Relaxed structures: Fm-3m TiN(100) on C2/m Ni3Sn4(100)

7 cells of TiN(100) on 3 of Ni3Sn4(100), with [013] along [011]; the film is strained by +3.4% and −2.8% in the plane and +0.2% along its normal. The learned potential PET-MAD placed the film on the substrate, for up to three pairs of terminations. DFT then relaxed up to 6 Å on each side of the interface, with the rest of the substrate held and the rest of the film rigid, and the same atoms of each slab alone.

The interface (42 N, 18 Ni, 24 Sn and 42 Ti atoms), relaxed in r2SCAN+rVV10:
126
Lattice="4.0406 5.2005 0 -8.0812 5.2005 0 0 0 38.4" pbc="T T F"
Sn -6.063 5.794 7.608
Sn -2.023 5.794 7.608
Sn 2.018 5.794 7.608
Sn -4.044 3.583 8.543
Sn -0.004 3.583 8.543
Sn -4.044 8.783 8.543
Ni -0.004 1.033 9.326
Ni -4.044 6.234 9.326
Ni -0.004 6.234 9.326
Ni -6.061 4.712 10.059
Ni -2.021 4.712 10.059
Ni 2.02 4.712 10.059
Sn -2.023 2.146 10.506
Sn -6.064 7.347 10.506
Sn -2.023 7.347 10.506
Sn -4.042 4.986 11.675
Sn -0.001 4.986 11.675
Sn -4.042 10.187 11.675
Ni -2.021 3.622 12.552
Ni 2.019 3.622 12.552
Ni -2.021 8.822 12.552
Sn -0.072 2.225 13.34
Sn 0.004 7.41 13.434
Sn -3.992 7.472 13.454
Sn -6.068 5.123 14.517
Sn -2.053 5.122 14.566
Sn 2.123 5.077 14.6
Ni 1.952 2.54 14.828
Ni -2.093 2.497 15.144
Ni -1.918 7.791 15.14
Ni -4.075 6.187 15.711
Ni 0.069 1.115 15.762
Ni -0.038 6.207 15.997
Sn -0.12 3.604 16.43
Sn -3.928 3.669 16.674
Sn -5.381 7.773 17.219
Sn -2.947 9.678 17.249
Sn 2.149 6.238 17.414
Sn -2.218 6.627 17.422
Ni -4.559 5.561 18.309
Ni 0.425 1.618 18.359
Ni 1.144 4.177 18.479
N 0.543 1.269 20.222
N -2.376 2.045 20.23
Ti -3.509 3.842 20.25
Ti -6.399 4.56 20.228
N -1.764 4.964 20.239
Ti 2.832 5.399 20.229
N -4.652 5.713 20.195
Ti -2.877 6.808 20.242
Ti -5.759 7.572 20.212
N -4.076 8.695 20.244
Ti -0.678 3.181 20.25
N 1.101 4.267 20.308
Ti -0.065 6.138 20.291
N -1.183 7.956 20.254
Ti 0.544 1.264 22.303
N -0.616 3.125 22.293
N -3.51 3.874 22.297
Ti 1.127 4.227 22.32
N -6.393 4.614 22.284
Ti -1.777 4.988 22.35
N 2.848 5.362 22.295
Ti -4.659 5.73 22.309
N -0.043 6.101 22.301
N -2.928 6.841 22.305
N -5.807 7.58 22.283
Ti -1.211 7.968 22.343
Ti -4.081 8.697 22.331
Ti -2.356 2.022 22.354
N 0.536 1.272 24.429
Ti -0.622 3.133 24.426
Ti -3.505 3.87 24.42
N 1.114 4.244 24.438
Ti -6.394 4.609 24.414
Ti 2.844 5.364 24.426
N -4.658 5.722 24.432
Ti -0.04 6.104 24.413
Ti -2.922 6.83 24.419
Ti -5.806 7.576 24.423
N -2.349 2.014 24.459
N -1.773 4.984 24.459
N -1.195 7.955 24.458
N -4.081 8.697 24.452
N -0.617 3.126 26.53
N -3.503 3.868 26.53
N -6.389 4.611 26.53
N 2.846 5.354 26.53
N -0.04 6.097 26.53
N -2.926 6.84 26.53
N -5.812 7.583 26.53
Ti 0.536 1.271 26.558
Ti -2.35 2.014 26.558
Ti 1.113 4.242 26.558
Ti -1.773 4.985 26.558
Ti -4.659 5.728 26.558
Ti -1.196 7.957 26.558
Ti -4.082 8.7 26.558
Ti -0.619 3.124 28.639
Ti -3.505 3.867 28.639
Ti -6.391 4.61 28.639
Ti 2.845 5.353 28.639
Ti -0.041 6.096 28.639
Ti -2.927 6.839 28.639
Ti -5.814 7.582 28.639
N 0.537 1.267 28.66
N -2.349 2.01 28.66
N 1.114 4.239 28.66
N -1.772 4.982 28.66
N -4.658 5.725 28.66
N -1.194 7.953 28.66
N -4.081 8.696 28.66
Ti 0.538 1.267 30.639
Ti -2.349 2.01 30.639
Ti 1.115 4.238 30.639
Ti -1.771 4.981 30.639
Ti -4.658 5.724 30.639
Ti -1.194 7.953 30.639
Ti -4.08 8.696 30.639
N -0.617 3.126 30.822
N -3.503 3.869 30.822
N -6.389 4.612 30.822
N 2.846 5.355 30.822
N -0.04 6.098 30.822
N -2.926 6.841 30.822
N -5.812 7.583 30.822

The strained slab of Fm-3m TiN(100) alone (42 N and 42 Ti atoms), relaxed in r2SCAN+rVV10:
84
Lattice="4.0406 5.2005 0 -8.0812 5.2005 0 0 0 24" pbc="T T F"
N 0.538 1.254 6.679
N -2.348 1.997 6.679
N 1.115 4.226 6.679
N -1.771 4.969 6.679
N -4.657 5.711 6.679
N -1.194 7.941 6.679
N -4.08 8.683 6.679
Ti -0.616 3.112 6.852
Ti -3.503 3.855 6.852
Ti -6.388 4.597 6.852
Ti 2.847 5.34 6.852
Ti -0.039 6.083 6.852
Ti -2.925 6.826 6.852
Ti -5.811 7.568 6.852
N -0.616 3.111 8.824
N -3.502 3.854 8.824
N -6.389 4.597 8.824
N 2.847 5.34 8.824
N -0.039 6.083 8.824
N -2.925 6.826 8.824
N -5.811 7.569 8.825
Ti 0.538 1.255 8.861
Ti -2.348 1.997 8.861
Ti 1.116 4.226 8.861
Ti -1.77 4.968 8.861
Ti -4.657 5.712 8.861
Ti -1.193 7.94 8.861
Ti -4.079 8.683 8.861
Ti -0.615 3.111 10.917
Ti -3.502 3.854 10.917
Ti -6.388 4.597 10.917
Ti 2.848 5.339 10.917
Ti -0.039 6.083 10.917
Ti -2.925 6.826 10.917
Ti -5.811 7.569 10.917
N 0.539 1.254 10.974
N -2.348 1.997 10.974
N 1.116 4.225 10.974
N -1.77 4.968 10.974
N -4.657 5.711 10.974
N -1.193 7.94 10.974
N -4.079 8.683 10.974
N -0.615 3.11 13.044
N -3.501 3.853 13.044
N -6.387 4.596 13.044
N 2.848 5.339 13.044
N -0.038 6.082 13.044
N -2.924 6.825 13.044
N -5.81 7.568 13.044
Ti 0.538 1.255 13.073
Ti -2.348 1.998 13.073
Ti 1.115 4.227 13.073
Ti -1.771 4.97 13.073
Ti -4.657 5.713 13.073
Ti -1.194 7.942 13.073
Ti -4.08 8.685 13.073
N 0.539 1.252 15.174
N -2.347 1.995 15.174
Ti -0.617 3.109 15.153
Ti -3.503 3.852 15.153
N 1.116 4.223 15.174
Ti -6.389 4.595 15.153
N -1.77 4.966 15.174
Ti 2.847 5.338 15.153
N -4.656 5.709 15.174
Ti -0.04 6.081 15.153
Ti -2.926 6.824 15.153
Ti -5.812 7.567 15.153
N -1.193 7.938 15.174
N -4.079 8.681 15.174
Ti 0.539 1.251 17.153
Ti -2.347 1.994 17.153
Ti 1.117 4.223 17.153
Ti -1.77 4.966 17.153
Ti -4.656 5.709 17.153
Ti -1.192 7.938 17.153
Ti -4.079 8.681 17.153
N -0.615 3.111 17.337
N -3.502 3.853 17.337
N -6.388 4.596 17.337
N 2.848 5.339 17.337
N -0.038 6.082 17.337
N -2.924 6.825 17.337
N -5.811 7.568 17.337

The interface (42 N, 18 Ni, 24 Sn and 42 Ti atoms), relaxed in r2SCAN+rVV10:
126
Lattice="4.0406 5.2005 0 -8.0812 5.2005 0 0 0 38.4" pbc="T T F"
Sn -2.022 3.26 7.369
Sn 2.019 3.26 7.369
Sn -2.022 8.461 7.369
Ni -0.002 2.052 8.286
Ni -4.043 7.253 8.286
Ni -0.002 7.253 8.286
Sn -6.061 5.788 8.951
Sn -2.021 5.788 8.951
Sn 2.02 5.788 8.951
Sn -4.042 3.597 10.166
Sn -0.001 3.597 10.166
Sn -4.042 8.798 10.166
Ni -0.002 0.982 10.71
Ni -4.043 6.182 10.71
Ni -0.002 6.182 10.71
Ni -6.062 4.711 11.479
Ni -2.021 4.711 11.479
Ni 2.02 4.711 11.479
Sn -2.023 2.104 11.994
Sn -6.064 7.305 11.994
Sn -2.023 7.305 11.994
Sn -4.046 5.025 13.173
Sn 0.001 4.994 13.165
Sn -4.042 10.217 13.168
Ni -2.03 3.629 13.99
Ni 2.031 3.623 14.027
Ni -2.04 8.843 14.026
Sn 0.026 2.209 14.825
Sn -4.054 7.427 14.822
Sn -0.038 7.423 14.768
Sn -2.063 5.102 16.075
Sn 2.04 5.105 16.14
Sn -6.049 5.107 16.166
Ni -2.023 2.467 16.353
Ni -6.065 7.705 16.531
Ni -2.04 7.713 16.494
Ni -0.015 6.191 17.12
Ni -4.029 6.23 17.22
Ni 0.001 0.945 17.342
Sn -4.002 3.486 17.745
Sn -0.058 3.607 17.7
Sn -4.04 8.728 17.873
N -3.894 8.654 20.329
N 0.724 1.224 20.378
N -2.168 1.963 20.384
Ti -0.445 3.068 20.444
N 1.309 4.207 20.385
N -1.611 4.947 20.382
Ti 3.006 5.356 20.419
N -4.493 5.693 20.392
Ti 0.135 6.045 20.396
Ti -2.727 6.765 20.428
Ti -5.649 7.52 20.43
N -1.038 7.897 20.409
Ti -3.32 3.833 20.452
Ti -6.2 4.592 20.465
N 0.138 6.051 22.44
Ti 0.71 1.242 22.501
Ti -2.175 1.965 22.505
N -0.442 3.087 22.48
N -3.329 3.823 22.484
Ti 1.288 4.203 22.483
N -6.215 4.568 22.46
Ti -1.594 4.935 22.504
N 3.022 5.315 22.451
Ti -4.478 5.681 22.503
N -2.748 6.798 22.454
N -5.635 7.544 22.453
Ti -1.009 7.902 22.488
Ti -3.911 8.658 22.479
N 0.713 1.224 24.618
N -2.173 1.967 24.621
Ti -0.437 3.08 24.581
Ti -3.327 3.826 24.584
N 1.293 4.198 24.613
Ti -6.213 4.57 24.569
N -1.594 4.94 24.62
Ti 3.024 5.311 24.574
N -4.481 5.685 24.62
Ti 0.135 6.053 24.575
Ti -2.754 6.801 24.574
Ti -5.637 7.543 24.568
N -1.019 7.91 24.617
N -3.904 8.656 24.605
Ti 0.713 1.227 26.721
Ti -2.173 1.97 26.721
N -0.44 3.082 26.693
N -3.326 3.825 26.693
Ti 1.29 4.199 26.721
N -6.212 4.568 26.693
Ti -1.596 4.942 26.721
N 3.024 5.311 26.693
Ti -4.482 5.685 26.721
N 0.137 6.054 26.693
N -2.749 6.797 26.693
N -5.635 7.54 26.693
Ti -1.018 7.914 26.721
Ti -3.905 8.657 26.721
N 0.714 1.224 28.823
N -2.172 1.967 28.823
Ti -0.442 3.081 28.802
Ti -3.328 3.824 28.802
N 1.291 4.195 28.823
Ti -6.214 4.567 28.802
N -1.595 4.938 28.823
Ti 3.022 5.31 28.802
N -4.481 5.681 28.823
Ti 0.136 6.053 28.802
Ti -2.751 6.796 28.802
Ti -5.637 7.539 28.802
N -1.018 7.91 28.823
N -3.904 8.653 28.823
Ti 0.715 1.223 30.802
Ti -2.172 1.966 30.802
Ti 1.292 4.195 30.802
Ti -1.594 4.938 30.802
Ti -4.481 5.681 30.802
Ti -1.017 7.91 30.802
Ti -3.903 8.653 30.802
N -0.44 3.083 30.985
N -3.326 3.825 30.985
N -6.213 4.568 30.985
N 3.023 5.311 30.985
N 0.137 6.054 30.985
N -2.749 6.797 30.985
N -5.635 7.54 30.985

The interface (42 N, 18 Ni, 24 Sn and 42 Ti atoms), relaxed in r2SCAN+rVV10:
126
Lattice="4.0406 5.2005 0 -8.0812 5.2005 0 0 0 38.4" pbc="T T F"
Sn -4.043 3.752 7.421
Sn -0.003 3.752 7.421
Sn -4.043 8.953 7.421
Ni 0 1.063 8.205
Ni -4.041 6.263 8.205
Ni 0 6.263 8.205
Ni -6.063 4.776 8.877
Ni -2.022 4.776 8.877
Ni 2.018 4.776 8.877
Sn -2.022 2.205 9.172
Sn -6.063 7.406 9.172
Sn -2.022 7.406 9.172
Sn -4.041 4.99 10.491
Sn -0.001 4.99 10.491
Sn -4.041 10.19 10.491
Ni -2.02 3.611 11.325
Ni 2.021 3.611 11.325
Ni -2.02 8.811 11.325
Sn 0 2.22 12.132
Sn -4.041 7.42 12.132
Sn 0 7.42 12.132
Sn -6.063 5.165 13.316
Sn -2.005 5.162 13.324
Sn 1.996 5.159 13.31
Ni -2.011 2.522 13.781
Ni -6.061 7.734 13.759
Ni -2.03 7.743 13.822
Ni -0.011 1.075 14.654
Ni -4.023 6.277 14.668
Ni -0.008 6.297 14.656
Sn -4.021 3.661 15.08
Sn 0.011 3.653 15.102
Sn -4.071 8.866 15.093
Sn -2.022 1.401 16.327
Sn -6.05 6.606 16.275
Sn -2.034 6.632 16.376
Ni -0.012 5.187 17.02
Ni -8.049 5.203 17.052
Ni -4.076 5.159 17.069
Sn 2.04 3.845 17.738
Sn -2.053 3.881 17.761
Sn -6.065 3.944 17.959
N -1.858 8.925 20.334
N -0.13 2.252 20.379
N -3.026 2.965 20.404
Ti -4.15 4.88 20.388
N 0.447 5.243 20.42
Ti -7.104 5.653 20.442
N -2.437 5.989 20.394
N -5.326 6.719 20.38
Ti 1.602 3.369 20.468
Ti -1.24 4.091 20.454
N 3.338 4.496 20.455
Ti 2.177 6.335 20.488
Ti -0.687 7.038 20.489
Ti -3.617 7.822 20.482
Ti -0.119 2.259 22.534
Ti -3.012 3.019 22.504
N 1.604 3.371 22.51
N -1.286 4.112 22.497
Ti 3.331 4.48 22.523
N -4.173 4.86 22.452
Ti 0.44 5.222 22.539
N -7.059 5.602 22.472
Ti -2.452 5.96 22.506
N 2.179 6.346 22.485
Ti -5.324 6.709 22.514
N -0.708 7.087 22.479
N -3.589 7.828 22.474
Ti -1.856 8.957 22.491
N -0.13 2.259 24.642
N -3.019 2.999 24.631
Ti 1.602 3.374 24.606
Ti -1.286 4.114 24.599
N 3.335 4.49 24.642
Ti -4.168 4.854 24.584
N 0.449 5.229 24.645
Ti -7.051 5.601 24.591
N -2.438 5.973 24.631
Ti 2.177 6.346 24.593
N -5.325 6.714 24.634
Ti -0.71 7.088 24.589
Ti -3.596 7.832 24.585
N -1.861 8.944 24.619
Ti -0.13 2.26 26.74
Ti -3.016 3.002 26.74
N 1.603 3.371 26.711
N -1.283 4.114 26.711
Ti 3.333 4.488 26.74
N -4.169 4.857 26.711
Ti 0.447 5.231 26.74
N -7.056 5.6 26.711
Ti -2.439 5.974 26.74
N 2.18 6.343 26.711
Ti -5.325 6.717 26.74
N -0.706 7.086 26.711
N -3.592 7.829 26.711
Ti -1.862 8.946 26.74
N -0.129 2.256 28.841
N -3.015 2.999 28.841
Ti 1.601 3.37 28.82
Ti -1.285 4.113 28.82
N 3.334 4.485 28.841
Ti -4.171 4.856 28.82
N 0.448 5.228 28.841
Ti -7.057 5.599 28.82
N -2.438 5.971 28.841
Ti 2.178 6.342 28.82
N -5.324 6.713 28.841
Ti -0.708 7.085 28.82
Ti -3.594 7.828 28.82
N -1.861 8.942 28.841
Ti -0.129 2.255 30.82
Ti -3.015 2.998 30.82
Ti 3.335 4.484 30.82
Ti 0.448 5.227 30.82
Ti -2.438 5.97 30.82
Ti -5.324 6.713 30.82
Ti -1.861 8.942 30.82
N 1.603 3.372 31.004
N -1.284 4.115 31.004
N -4.17 4.858 31.004
N -7.056 5.601 31.004
N 2.18 6.343 31.004
N -0.706 7.086 31.004
N -3.593 7.829 31.004
